Relaxed structures: I-42d CuGaSe2(101) on P41212 TeO2(110)

3 cells of CuGaSe2(101) on 2 of TeO2(110), with [11-1] along [1-10]; the film is strained by −0.2% and −1.0% in the plane and +0.7% along its normal. The learned potential PET-MAD placed the film on the substrate, for up to three pairs of terminations. DFT then relaxed up to 6 Å on each side of the interface, with the rest of the substrate held and the rest of the film rigid, and the same atoms of each slab alone.

The interface (30 Cu, 30 Ga, 96 O, 60 Se and 48 Te atoms), relaxed in r2SCAN+rVV10:
264
Lattice="6.7541 0 0 0 15.2001 0 0 0 60.48" pbc="T T F"
O 5.139 2.938 6.831
O 5.139 10.538 6.831
Te 3.637 2.231 7.528
Te 3.637 9.831 7.528
Te 6.246 7.58 7.636
Te 6.246 15.18 7.636
O 4.346 0.399 7.834
O 4.346 7.999 7.834
O 6.204 6.059 8.703
O 6.204 13.659 8.703
O 0.322 1.213 8.754
O 0.322 8.813 8.754
O 3.799 2.478 9.436
O 3.799 10.078 9.436
O 2.92 5.314 9.54
O 2.92 12.914 9.54
O 1.272 3.252 10.309
O 1.272 10.852 10.309
O 5.357 4.215 10.562
O 5.357 11.815 10.562
Te 3.271 3.938 10.687
Te 3.271 11.538 10.687
Te 0.089 1.886 10.827
Te 6.542 5.653 10.784
Te 0.089 9.486 10.827
Te 6.542 13.253 10.784
Te 3.306 7.555 10.957
Te 3.306 15.155 10.957
O 5.351 7.076 11.186
O 5.351 14.676 11.186
O 1.258 0.441 11.258
O 1.258 8.042 11.258
O 3.745 1.356 12.176
O 2.918 6.146 12.175
O 3.745 8.956 12.176
O 2.918 13.745 12.175
O 0.411 2.395 12.842
O 0.411 9.995 12.842
O 6.377 5.246 12.884
O 6.377 12.846 12.884
O 4.713 3.311 13.798
O 2.041 4.289 13.798
O 4.713 10.911 13.798
O 2.041 11.889 13.798
Te 0 3.8 14.051
Te 0 11.4 14.051
Te 3.531 1.9 14.205
Te 3.223 5.7 14.205
Te 3.531 9.5 14.205
Te 3.223 13.3 14.205
Te 0 0 14.36
Te 0 7.6 14.36
O 4.713 0.489 14.613
O 2.041 7.111 14.613
O 4.713 8.089 14.613
O 2.041 14.711 14.613
O 0.407 1.411 15.541
O 6.347 6.189 15.541
O 0.407 9.011 15.541
O 6.347 13.789 15.541
O 3.784 2.389 16.247
O 2.97 5.211 16.247
O 3.784 9.989 16.247
O 2.97 12.811 16.247
O 1.336 3.311 17.175
O 5.418 4.289 17.175
O 1.336 10.911 17.175
O 5.418 11.889 17.175
Te 3.377 3.8 17.428
Te 3.377 11.4 17.428
Te 0.154 1.9 17.582
Te 6.6 5.7 17.582
Te 0.154 9.5 17.582
Te 6.6 13.3 17.582
Te 3.377 0 17.737
Te 3.377 7.6 17.737
O 1.336 0.489 17.99
O 5.418 7.111 17.99
O 1.336 8.089 17.99
O 5.418 14.711 17.99
O 3.784 1.411 18.918
O 2.97 6.189 18.918
O 3.784 9.011 18.918
O 2.97 13.789 18.918
O 0.407 2.389 19.624
O 6.347 5.211 19.624
O 0.407 9.989 19.624
O 6.347 12.811 19.624
O 4.713 3.311 20.552
O 2.041 4.289 20.552
O 4.713 10.911 20.552
O 2.041 11.889 20.552
Te 0 3.8 20.805
Te 0 11.4 20.805
Te 3.531 1.9 20.96
Te 3.223 5.7 20.96
Te 3.531 9.5 20.96
Te 3.223 13.3 20.96
Te 0 0 21.114
Te 0 7.6 21.114
O 4.713 0.489 21.367
O 2.041 7.111 21.367
O 4.713 8.089 21.367
O 2.041 14.711 21.367
O 0.427 9.036 22.248
O 6.348 13.788 22.296
O 0.359 1.385 22.373
O 6.396 6.197 22.358
O 3.867 2.361 23.014
O 3.029 5.249 22.998
O 3.775 10.003 22.965
O 2.946 12.777 22.979
O 1.419 3.329 23.659
O 5.427 4.312 23.919
O 5.454 11.893 23.899
O 1.329 10.89 24.044
Te 3.383 3.794 24.155
Te 3.355 11.375 24.2
Te 0.27 1.988 24.328
Te 0.04 9.513 24.318
Te 6.624 13.301 24.346
Te 6.502 5.805 24.356
Te 3.291 7.879 24.457
O 5.346 7.238 24.684
O 1.23 8.105 24.719
Te 3.512 0.178 24.797
O 5.508 14.748 24.804
O 1.447 0.657 24.879
O 3.681 9.322 25.508
O 3.997 1.637 25.742
O 2.958 6.519 25.824
O 0.968 3.135 26.257
O 2.997 14.111 26.317
O 6.689 9.907 26.353
O 6.289 12.732 26.36
O 5.824 5.228 26.488
O 2.086 11.505 26.911
Te 0.164 4.162 27.546
Te 0.226 11.365 27.461
Te 3.355 5.964 27.61
Te 3.27 12.856 27.704
O 1.449 5.608 27.783
O 3.432 7.564 28.539
O 1.793 13.29 28.761
Se 0.585 8.918 29.442
Se 5.361 14.56 29.358
Se 3.052 3.869 29.825
Ga 2.848 8.564 30.03
Ga 0.779 13.912 30.227
Se 4.067 10.633 30.451
Se 1.949 0.731 30.669
Se 6.363 5.695 30.668
Ga 4.998 3.842 31.115
Ga 6.325 10.128 31.221
Ga 4.123 15.179 31.307
Ga 1.833 5.165 31.448
Se 0.739 12.176 31.916
Se 3.015 7.179 32.026
Se 5.457 1.859 32.21
Cu 3.036 11.607 32.413
Cu 5.279 6.663 32.58
Cu 1.034 1.499 32.691
Se 6.397 8.694 33.205
Se 4.126 13.65 33.194
Se 1.946 3.604 33.291
Cu 4.239 3.115 33.813
Cu 6.394 13.176 33.798
Cu 1.891 8.211 33.874
Se 3.043 10.23 34.436
Se 5.305 5.16 34.463
Se 0.78 15.189 34.498
Ga 0.808 4.632 35.11
Ga 5.311 9.699 35.11
Ga 3.059 14.765 35.11
Se 4.179 1.618 35.735
Se 1.928 6.685 35.735
Se 6.43 11.752 35.735
Ga 6.449 1.088 36.367
Ga 4.197 6.154 36.367
Ga 1.946 11.221 36.367
Se 0.826 3.127 37.01
Se 5.328 8.194 37.01
Se 3.077 13.26 37.01
Cu 3.082 2.607 37.621
Cu 0.83 7.673 37.621
Cu 5.333 12.74 37.621
Se 4.213 4.625 38.246
Se 1.961 9.692 38.246
Se 6.464 14.759 38.246
Cu 6.468 4.138 38.878
Cu 4.217 9.205 38.878
Cu 1.965 14.271 38.878
Se 3.088 1.101 39.484
Se 0.836 6.167 39.484
Se 5.339 11.234 39.484
Ga 5.359 0.601 40.133
Ga 3.108 5.667 40.133
Ga 0.856 10.734 40.133
Se 6.479 2.653 40.758
Se 4.227 7.72 40.758
Se 1.976 12.787 40.758
Ga 1.994 2.123 41.39
Ga 6.497 7.19 41.39
Ga 4.246 12.256 41.39
Se 3.125 4.162 42.032
Se 0.874 9.229 42.032
Se 5.377 14.295 42.032
Cu 5.381 3.642 42.644
Cu 3.13 8.709 42.644
Cu 0.879 13.775 42.644
Se 2.01 0.594 43.269
Se 6.513 5.66 43.269
Se 4.261 10.727 43.269
Cu 4.265 0.106 43.901
Cu 2.014 5.173 43.901
Cu 6.516 10.24 43.901
Se 5.388 2.136 44.507
Se 3.136 7.202 44.507
Se 0.885 12.269 44.507
Ga 0.905 1.636 45.155
Ga 5.407 6.702 45.155
Ga 3.156 11.769 45.155
Se 2.024 3.688 45.781
Se 6.527 8.755 45.781
Se 4.276 13.822 45.781
Ga 4.294 3.158 46.412
Ga 2.043 8.225 46.412
Ga 6.546 13.291 46.412
Se 0.922 0.13 47.055
Se 5.425 5.197 47.055
Se 3.174 10.264 47.055
Cu 0.927 4.677 47.666
Cu 5.43 9.744 47.666
Cu 3.179 14.81 47.666
Se 4.309 1.629 48.292
Se 2.058 6.696 48.292
Se 6.561 11.762 48.292
Cu 6.564 1.147 48.916
Cu 4.312 6.213 48.916
Cu 2.061 11.28 48.916
Se 0.922 3.171 49.529
Se 5.425 8.238 49.529
Se 3.174 13.305 49.529
Ga 3.183 2.66 50.172
Ga 0.932 7.727 50.172
Ga 5.434 12.793 50.172
Se 4.359 4.702 50.768
Se 2.108 9.769 50.768
Se 6.611 14.836 50.768
Ga 6.617 4.114 51.523
Ga 4.366 9.18 51.523
Ga 2.115 14.247 51.523
Se 3.357 1.106 52.026
Se 1.105 6.173 52.026
Se 5.608 11.24 52.026
Cu 5.816 1.164 52.344
Cu 3.565 6.231 52.344
Cu 1.313 11.297 52.344
Cu 1.492 1.998 52.933
Cu 5.994 7.065 52.933
Cu 3.743 12.132 52.933
Se 6.38 3.022 53.628
Se 4.128 8.089 53.628
Se 1.877 13.156 53.628

The strained slab of I-42d CuGaSe2(101) alone (30 Cu, 30 Ga and 60 Se atoms), relaxed in r2SCAN+rVV10:
120
Lattice="6.7541 0 0 0 15.2001 0 0 0 38.4" pbc="T T F"
Se 2.977 4.072 7.135
Se 0.724 9.141 7.134
Se 5.226 14.205 7.135
Se 1.888 0.66 8.15
Se 6.391 5.727 8.151
Se 4.138 10.795 8.151
Ga 4.949 3.879 8.325
Ga 2.697 8.947 8.325
Ga 0.445 14.012 8.325
Ga 4.07 0.032 8.934
Ga 1.819 5.098 8.934
Ga 6.32 10.165 8.934
Se 5.319 2.011 9.72
Se 3.068 7.077 9.72
Se 0.815 12.144 9.719
Cu 0.887 1.492 10.159
Cu 5.39 6.56 10.159
Cu 3.138 11.627 10.159
Se 1.884 3.592 10.859
Se 6.387 8.659 10.858
Se 4.135 13.726 10.858
Cu 4.145 3.128 11.485
Cu 1.893 8.195 11.485
Cu 6.396 13.262 11.485
Se 0.791 0.074 12.103
Se 5.294 5.141 12.104
Se 3.043 10.208 12.103
Ga 0.806 4.631 12.747
Ga 5.308 9.697 12.747
Ga 3.057 14.764 12.747
Se 4.177 1.617 13.373
Se 1.925 6.684 13.373
Se 6.428 11.75 13.373
Ga 6.447 1.087 14.004
Ga 4.195 6.153 14.004
Ga 1.944 11.22 14.004
Se 0.823 3.126 14.647
Se 5.326 8.192 14.647
Se 3.075 13.259 14.647
Cu 3.079 2.606 15.258
Cu 0.828 7.672 15.258
Cu 5.331 12.739 15.258
Se 4.21 4.624 15.884
Se 1.959 9.691 15.884
Se 6.462 14.758 15.884
Cu 6.466 4.137 16.515
Cu 4.214 9.203 16.515
Cu 1.963 14.27 16.515
Se 3.086 1.099 17.122
Se 0.834 6.166 17.122
Se 5.337 11.233 17.122
Ga 5.357 0.599 17.77
Ga 3.106 5.666 17.77
Ga 0.854 10.733 17.77
Se 6.476 2.652 18.395
Se 4.225 7.719 18.395
Se 1.974 12.785 18.395
Ga 1.992 2.122 19.027
Ga 6.495 7.188 19.027
Ga 4.244 12.255 19.027
Se 3.123 4.161 19.67
Se 0.872 9.227 19.67
Se 5.375 14.294 19.67
Cu 5.379 3.641 20.281
Cu 3.128 8.707 20.281
Cu 0.876 13.774 20.281
Se 2.007 0.593 20.906
Se 6.51 5.659 20.906
Se 4.259 10.726 20.906
Cu 4.263 0.105 21.538
Cu 2.011 5.172 21.538
Cu 6.514 10.239 21.538
Se 5.385 2.134 22.144
Se 3.134 7.201 22.144
Se 0.882 12.268 22.144
Ga 0.902 1.634 22.793
Ga 5.405 6.701 22.793
Ga 3.154 11.768 22.793
Se 2.022 3.687 23.418
Se 6.525 8.754 23.418
Se 4.273 13.821 23.418
Ga 4.292 3.157 24.05
Ga 2.041 8.223 24.05
Ga 6.543 13.29 24.05
Se 0.92 0.129 24.692
Se 5.423 5.196 24.692
Se 3.171 10.262 24.692
Cu 0.925 4.676 25.304
Cu 5.428 9.742 25.304
Cu 3.176 14.809 25.304
Se 4.307 1.628 25.929
Se 2.056 6.694 25.929
Se 6.559 11.761 25.929
Cu 6.562 1.145 26.553
Cu 4.31 6.212 26.553
Cu 2.059 11.279 26.553
Se 0.92 3.17 27.166
Se 5.423 8.237 27.166
Se 3.171 13.304 27.166
Ga 3.181 2.659 27.809
Ga 0.929 7.725 27.809
Ga 5.432 12.792 27.809
Se 4.357 4.701 28.405
Se 2.106 9.768 28.405
Se 6.608 14.834 28.405
Ga 6.615 4.112 29.16
Ga 4.364 9.179 29.16
Ga 2.112 14.246 29.16
Se 3.354 1.105 29.663
Se 1.103 6.172 29.663
Se 5.606 11.239 29.663
Cu 5.814 1.163 29.981
Cu 3.563 6.229 29.981
Cu 1.311 11.296 29.981
Cu 1.489 1.997 30.571
Cu 5.992 7.064 30.571
Cu 3.741 12.13 30.571
Se 6.378 3.021 31.266
Se 4.126 8.088 31.266
Se 1.875 13.155 31.266

The interface (30 Cu, 30 Ga, 96 O, 60 Se and 48 Te atoms), relaxed in r2SCAN+rVV10:
264
Lattice="6.7541 0 0 0 15.2001 0 0 0 60.48" pbc="T T F"
O 4.801 0.999 6.939
O 4.801 8.599 6.939
Te 0.072 0.448 7.402
Te 3.284 1.982 7.407
Te 0.072 8.049 7.402
Te 3.284 9.582 7.407
O 2.216 0.449 7.671
O 2.216 8.049 7.671
O 0.128 1.951 8.515
O 6.411 6.646 8.54
O 0.128 9.551 8.515
O 6.411 14.246 8.54
O 3.731 2.397 9.218
O 3.731 9.997 9.218
O 2.911 5.323 9.28
O 2.911 12.924 9.28
O 5.436 4.394 10.026
O 5.436 11.994 10.026
O 1.33 3.455 10.368
Te 3.364 4.003 10.444
O 1.33 11.055 10.368
Te 3.364 11.603 10.444
Te 6.614 5.776 10.536
Te 6.614 13.376 10.536
Te 0.114 2.041 10.642
Te 0.114 9.641 10.642
Te 3.362 7.571 10.732
Te 3.362 15.171 10.732
O 1.271 0.549 10.81
O 1.271 8.149 10.81
O 5.359 7.1 11.093
O 5.359 14.7 11.093
O 2.868 6.176 11.941
O 2.868 13.776 11.941
O 3.705 1.386 11.957
O 3.705 8.986 11.957
O 6.356 5.154 12.576
O 6.356 12.754 12.576
O 0.426 2.323 12.717
O 0.426 9.923 12.717
O 4.713 3.311 13.582
O 2.041 4.289 13.582
O 4.713 10.911 13.582
O 2.041 11.889 13.582
Te 0 3.8 13.835
Te 0 11.4 13.835
Te 3.531 1.9 13.99
Te 3.223 5.7 13.99
Te 3.531 9.5 13.99
Te 3.223 13.3 13.99
Te 0 0 14.144
Te 0 7.6 14.144
O 4.713 0.489 14.397
O 2.041 7.111 14.397
O 4.713 8.089 14.397
O 2.041 14.711 14.397
O 0.407 1.411 15.325
O 6.347 6.189 15.325
O 0.407 9.011 15.325
O 6.347 13.789 15.325
O 3.784 2.389 16.031
O 2.97 5.211 16.031
O 3.784 9.989 16.031
O 2.97 12.811 16.031
O 1.336 3.311 16.959
O 5.418 4.289 16.959
O 1.336 10.911 16.959
O 5.418 11.889 16.959
Te 3.377 3.8 17.212
Te 3.377 11.4 17.212
Te 0.154 1.9 17.367
Te 6.6 5.7 17.367
Te 0.154 9.5 17.367
Te 6.6 13.3 17.367
Te 3.377 0 17.521
Te 3.377 7.6 17.521
O 1.336 0.489 17.774
O 5.418 7.111 17.774
O 1.336 8.089 17.774
O 5.418 14.711 17.774
O 3.784 1.411 18.703
O 2.97 6.189 18.703
O 3.784 9.011 18.703
O 2.97 13.789 18.703
O 0.407 2.389 19.408
O 6.347 5.211 19.408
O 0.407 9.989 19.408
O 6.347 12.811 19.408
O 4.713 3.311 20.337
O 2.041 4.289 20.337
O 4.713 10.911 20.337
O 2.041 11.889 20.337
Te 0 3.8 20.59
Te 0 11.4 20.59
Te 3.531 1.9 20.744
Te 3.223 5.7 20.744
Te 3.531 9.5 20.744
Te 3.223 13.3 20.744
Te 0 0 20.898
Te 0 7.6 20.898
O 4.713 0.489 21.151
O 2.041 7.111 21.151
O 4.713 8.089 21.151
O 2.041 14.711 21.151
O 6.366 13.729 22.016
O 6.368 6.161 22.079
O 0.407 8.977 22.125
O 0.411 1.358 22.154
O 3.719 2.321 22.809
O 2.915 5.178 22.797
O 3.761 9.965 22.766
O 2.942 12.778 22.783
O 5.391 4.218 23.459
O 5.439 11.858 23.507
O 1.371 3.275 23.83
O 1.361 10.872 23.825
Te 3.381 3.777 23.994
Te 6.499 5.609 24.043
Te 3.445 11.394 23.979
Te 6.633 13.245 24.042
Te 0.244 1.791 24.238
Te 0.151 9.479 24.176
Te 3.582 0.226 24.339
Te 3.466 7.826 24.29
O 5.614 14.803 24.39
O 5.408 7.078 24.504
O 1.504 0.446 24.634
O 1.349 8.085 24.605
O 3.869 9.254 25.345
O 3.989 1.626 25.421
O 3.135 6.548 25.793
O 3.51 13.987 25.766
O 6.023 12.646 25.935
O 5.839 4.845 26.018
O 0.496 2.31 26.297
O 0.296 9.958 26.276
O 1.79 12.283 26.729
Te 1.671 6.715 26.985
O 1.634 4.76 27.056
Te 0.043 11.53 27.232
Te 6.695 3.794 27.281
Te 2.847 13.703 27.497
O 4.166 12.584 28.244
O 2.69 6.961 28.516
Se 1.943 10.437 29.24
Se 4.119 0.914 29.27
Se 6.347 6.163 29.404
Ga 3.965 11.501 29.843
Ga 1.893 6.346 30.123
Se 5.261 9.482 30.245
Ga 6.125 1.018 30.447
Se 3.044 4.255 30.378
Se 0.799 14.352 30.351
Ga 5.221 4.904 31.094
Ga 3.012 15.023 31.129
Ga 0.699 9.848 31.155
Se 6.542 2.907 31.78
Se 4.138 12.974 31.752
Se 1.971 7.909 31.92
Cu 4.285 8.508 32.215
Cu 6.431 13.455 32.294
Cu 2.098 3.376 32.354
Se 3.1 1.318 33.012
Se 5.301 6.416 32.99
Se 0.814 11.449 32.983
Cu 5.389 1.813 33.577
Cu 3.078 11.911 33.63
Cu 0.795 6.82 33.662
Se 1.952 4.826 34.238
Se 4.217 9.894 34.208
Se 6.462 14.954 34.199
Ga 1.972 0.273 34.869
Ga 4.223 5.339 34.869
Ga 6.474 10.406 34.869
Se 5.343 3.286 35.495
Se 0.84 8.353 35.495
Se 3.091 13.42 35.495
Ga 0.859 3.817 36.126
Ga 3.11 8.883 36.126
Ga 5.361 13.95 36.126
Se 1.989 1.778 36.769
Se 4.241 6.845 36.769
Se 6.492 11.911 36.769
Cu 4.245 2.298 37.38
Cu 6.497 7.364 37.38
Cu 1.994 12.431 37.38
Se 5.376 0.279 38.006
Se 0.874 5.346 38.006
Se 3.125 10.413 38.006
Cu 0.878 0.767 38.637
Cu 3.129 5.833 38.637
Cu 5.38 10.9 38.637
Se 4.252 3.804 39.244
Se 6.503 8.871 39.244
Se 2 13.937 39.244
Ga 6.523 4.304 39.892
Ga 2.02 9.371 39.892
Ga 4.271 14.438 39.892
Se 0.888 2.251 40.518
Se 3.14 7.318 40.518
Se 5.391 12.385 40.518
Ga 3.158 2.782 41.149
Ga 5.41 7.848 41.149
Ga 0.907 12.915 41.149
Se 4.289 0.743 41.792
Se 6.541 5.809 41.792
Se 2.038 10.876 41.792
Cu 6.545 1.263 42.403
Cu 2.042 6.329 42.403
Cu 4.294 11.396 42.403
Se 3.173 4.311 43.028
Se 5.425 9.377 43.028
Se 0.922 14.444 43.028
Cu 5.429 4.798 43.66
Cu 0.926 9.865 43.66
Cu 3.177 14.932 43.66
Se 6.551 2.769 44.266
Se 2.049 7.836 44.266
Se 4.3 12.902 44.266
Ga 2.068 3.269 44.915
Ga 4.32 8.336 44.915
Ga 6.571 13.402 44.915
Se 3.188 1.216 45.54
Se 5.439 6.283 45.54
Se 0.937 11.35 45.54
Ga 5.458 1.746 46.172
Ga 0.955 6.813 46.172
Ga 3.207 11.88 46.172
Se 2.086 4.774 46.814
Se 4.338 9.841 46.814
Se 6.589 14.908 46.814
Cu 2.091 0.228 47.426
Cu 4.342 5.294 47.426
Cu 6.594 10.361 47.426
Se 5.473 3.276 48.051
Se 0.971 8.342 48.051
Se 3.222 13.409 48.051
Cu 0.973 3.758 48.675
Cu 3.225 8.825 48.675
Cu 5.476 13.891 48.675
Se 2.086 1.733 49.288
Se 4.337 6.8 49.288
Se 6.589 11.867 49.288
Ga 4.347 2.245 49.931
Ga 6.598 7.311 49.931
Ga 2.095 12.378 49.931
Se 5.523 0.202 50.527
Se 1.02 5.269 50.527
Se 3.272 10.336 50.527
Ga 1.027 0.791 51.282
Ga 3.278 5.858 51.282
Ga 5.53 10.924 51.282
Se 4.52 3.798 51.785
Se 0.018 8.865 51.785
Se 2.269 13.932 51.785
Cu 0.226 3.741 52.103
Cu 2.477 8.807 52.103
Cu 4.729 13.874 52.103
Cu 2.655 2.906 52.693
Cu 4.907 7.973 52.693
Cu 0.404 13.04 52.693
Se 0.789 1.882 53.388
Se 3.041 6.949 53.388
Se 5.292 12.016 53.388

The interface (30 Cu, 30 Ga, 96 O, 60 Se and 48 Te atoms), relaxed in r2SCAN+rVV10:
264
Lattice="6.7541 0 0 0 15.2001 0 0 0 60.48" pbc="T T F"
O 5.139 2.938 7.017
O 5.139 10.538 7.017
Te 3.637 2.231 7.713
Te 3.637 9.831 7.713
Te 6.246 7.58 7.822
Te 6.246 15.18 7.822
O 4.346 0.399 8.019
O 4.346 7.999 8.019
O 0.322 1.213 8.939
O 6.204 6.059 8.889
O 0.322 8.813 8.939
O 6.204 13.659 8.889
O 3.799 2.478 9.622
O 3.799 10.078 9.622
O 2.92 5.314 9.726
O 2.92 12.914 9.726
O 1.272 3.252 10.495
O 1.272 10.852 10.495
O 5.357 4.215 10.747
O 5.357 11.815 10.747
Te 3.271 3.938 10.873
Te 3.271 11.538 10.873
Te 0.089 1.886 11.013
Te 6.542 5.653 10.97
Te 0.089 9.486 11.013
Te 6.542 13.253 10.97
Te 3.306 7.555 11.143
Te 3.306 15.155 11.143
O 1.258 0.441 11.443
O 5.351 7.076 11.371
O 1.258 8.042 11.443
O 5.351 14.676 11.371
O 3.745 1.356 12.362
O 2.918 6.146 12.36
O 3.745 8.956 12.362
O 2.918 13.745 12.36
O 0.411 2.395 13.027
O 0.411 9.995 13.027
O 6.377 5.246 13.07
O 6.377 12.846 13.07
O 4.713 3.311 13.984
O 2.041 4.289 13.984
O 4.713 10.911 13.984
O 2.041 11.889 13.984
Te 0 3.8 14.237
Te 0 11.4 14.237
Te 3.531 1.9 14.391
Te 3.223 5.7 14.391
Te 3.531 9.5 14.391
Te 3.223 13.3 14.391
Te 0 0 14.545
Te 0 7.6 14.545
O 4.713 0.489 14.798
O 2.041 7.111 14.798
O 4.713 8.089 14.798
O 2.041 14.711 14.798
O 0.407 1.411 15.727
O 6.347 6.189 15.727
O 0.407 9.011 15.727
O 6.347 13.789 15.727
O 3.784 2.389 16.432
O 2.97 5.211 16.432
O 3.784 9.989 16.432
O 2.97 12.811 16.432
O 1.336 3.311 17.361
O 5.418 4.289 17.361
O 1.336 10.911 17.361
O 5.418 11.889 17.361
Te 3.377 3.8 17.614
Te 3.377 11.4 17.614
Te 0.154 1.9 17.768
Te 6.6 5.7 17.768
Te 0.154 9.5 17.768
Te 6.6 13.3 17.768
Te 3.377 0 17.923
Te 3.377 7.6 17.923
O 1.336 0.489 18.175
O 5.418 7.111 18.175
O 1.336 8.089 18.175
O 5.418 14.711 18.175
O 3.784 1.411 19.104
O 2.97 6.189 19.104
O 3.784 9.011 19.104
O 2.97 13.789 19.104
O 0.407 2.389 19.809
O 6.347 5.211 19.809
O 0.407 9.989 19.809
O 6.347 12.811 19.809
O 4.713 3.311 20.738
O 2.041 4.289 20.738
O 4.713 10.911 20.738
O 2.041 11.889 20.738
Te 0 3.8 20.991
Te 0 11.4 20.991
Te 3.531 1.9 21.145
Te 3.223 5.7 21.145
Te 3.531 9.5 21.145
Te 3.223 13.3 21.145
Te 0 0 21.3
Te 0 7.6 21.3
O 4.713 0.489 21.552
O 2.041 7.111 21.552
O 4.713 8.089 21.552
O 2.041 14.711 21.552
O 0.372 9.087 22.405
O 0.343 1.479 22.452
O 6.308 6.277 22.599
O 6.34 13.864 22.576
O 3.866 9.935 23.149
O 3.93 2.359 23.167
O 3.135 5.19 23.201
O 3.078 12.76 23.177
O 1.489 3.31 23.987
O 5.59 11.774 24.037
O 1.474 10.865 24.144
O 5.591 4.205 24.232
Te 3.506 3.738 24.366
Te 3.549 11.351 24.367
Te 0.372 1.889 24.538
Te 0.014 5.664 24.532
O 1.532 7.963 24.511
Te 0.328 9.427 24.527
O 1.562 0.458 24.634
Te 3.557 7.783 24.608
Te 6.738 13.199 24.556
Te 3.613 0.113 24.766
O 5.531 6.878 25.294
O 5.517 14.417 25.292
O 3.888 9.185 25.716
O 3.987 1.558 25.802
O 2.948 6.485 26.027
O 2.837 14.064 26.105
O 1.037 2.376 26.534
O 0.844 9.57 26.516
O 6.681 12.244 26.511
O 0.125 5.012 26.617
O 2.756 11.631 27.177
Te 4.105 5.898 27.406
Te 0.891 11.094 27.617
Te 0.894 3.779 27.764
O 2.794 4.407 27.811
Te 3.228 13.399 27.856
O 3.802 7.257 28.629
O 1.576 13.456 28.685
Se 3.118 1.089 29.357
Se 0.591 6.379 29.547
Cu 2.222 8.073 29.484
Cu 3.475 3.3 29.598
Se 5.204 11.368 29.587
Cu 6.614 13.218 29.615
Cu 5.179 6.984 30.251
Cu 1.244 1.785 30.576
Cu 3.221 11.864 30.733
Se 1.875 9.934 30.854
Se 6.411 15.176 30.902
Se 3.992 5.007 31.021
Ga 4.076 0.459 31.451
Ga 1.645 5.583 31.509
Ga 6.305 10.503 31.503
Se 0.664 3.438 32.143
Se 5.201 8.429 32.132
Se 2.996 13.604 32.228
Ga 5.129 3.879 32.828
Ga 2.954 8.963 32.817
Ga 0.688 14.058 32.788
Se 4.012 1.853 33.442
Se 6.344 11.997 33.423
Se 1.771 6.973 33.485
Cu 1.756 2.418 34.021
Cu 6.265 7.481 34.045
Cu 4.092 12.508 34.057
Se 0.662 0.381 34.67
Se 5.164 5.448 34.67
Se 2.913 10.514 34.67
Cu 5.16 0.868 35.302
Cu 2.909 5.935 35.302
Cu 0.658 11.002 35.302
Se 1.786 3.906 35.908
Se 6.289 8.973 35.908
Se 4.038 14.039 35.908
Ga 6.269 4.406 36.557
Ga 4.018 9.473 36.557
Ga 1.766 14.539 36.557
Se 5.15 2.353 37.182
Se 2.898 7.42 37.182
Se 0.647 12.486 37.182
Ga 2.88 2.883 37.814
Ga 0.628 7.95 37.814
Ga 5.131 13.017 37.814
Se 1.749 0.844 38.456
Se 6.252 5.911 38.456
Se 4 10.978 38.456
Cu 6.247 1.364 39.068
Cu 3.996 6.431 39.068
Cu 1.744 11.498 39.068
Se 2.865 4.413 39.693
Se 0.613 9.479 39.693
Se 5.116 14.546 39.693
Cu 0.609 4.9 40.325
Cu 5.112 9.967 40.325
Cu 2.861 15.033 40.325
Se 6.241 2.871 40.931
Se 3.989 7.937 40.931
Se 1.738 13.004 40.931
Ga 3.97 3.371 41.579
Ga 1.718 8.437 41.579
Ga 6.221 13.504 41.579
Se 2.85 1.318 42.205
Se 0.599 6.385 42.205
Se 5.101 11.451 42.205
Ga 0.58 1.848 42.836
Ga 5.083 6.915 42.836
Ga 2.831 11.982 42.836
Se 3.952 4.876 43.479
Se 1.7 9.943 43.479
Se 6.203 15.009 43.479
Cu 3.947 0.329 44.09
Cu 1.696 5.396 44.09
Cu 6.199 10.463 44.09
Se 0.565 3.377 44.716
Se 5.067 8.444 44.716
Se 2.816 13.511 44.716
Cu 5.064 3.865 45.347
Cu 2.812 8.932 45.347
Cu 0.561 13.998 45.347
Se 3.941 1.836 45.954
Se 1.69 6.902 45.954
Se 6.192 11.969 45.954
Ga 1.67 2.336 46.602
Ga 6.173 7.402 46.602
Ga 3.921 12.469 46.602
Se 0.55 0.283 47.228
Se 5.053 5.349 47.228
Se 2.802 10.416 47.228
Ga 5.034 0.813 47.859
Ga 2.783 5.88 47.859
Ga 0.532 10.947 47.859
Se 1.653 3.844 48.495
Se 6.156 8.911 48.495
Se 3.905 13.977 48.495
Cu 6.142 4.316 49.122
Cu 3.89 9.383 49.122
Cu 1.639 14.45 49.122
Se 4.982 2.317 49.74
Se 2.731 7.383 49.74
Se 0.479 12.45 49.74
Cu 2.757 2.97 50.45
Cu 0.505 8.037 50.45
Cu 5.008 13.103 50.45
Se 1.601 0.884 50.879
Se 6.104 5.951 50.879
Se 3.853 11.018 50.879
Ga 6.054 1.265 51.67
Ga 3.802 6.332 51.67
Ga 1.551 11.398 51.67
Ga 0.488 4.42 52.271
Ga 4.991 9.487 52.271
Ga 2.74 14.553 52.271
Se 2.826 4.279 52.453
Se 0.575 9.345 52.453
Se 5.077 14.412 52.453
Se 6.071 2.821 53.463
Se 3.819 7.888 53.463
Se 1.568 12.955 53.463
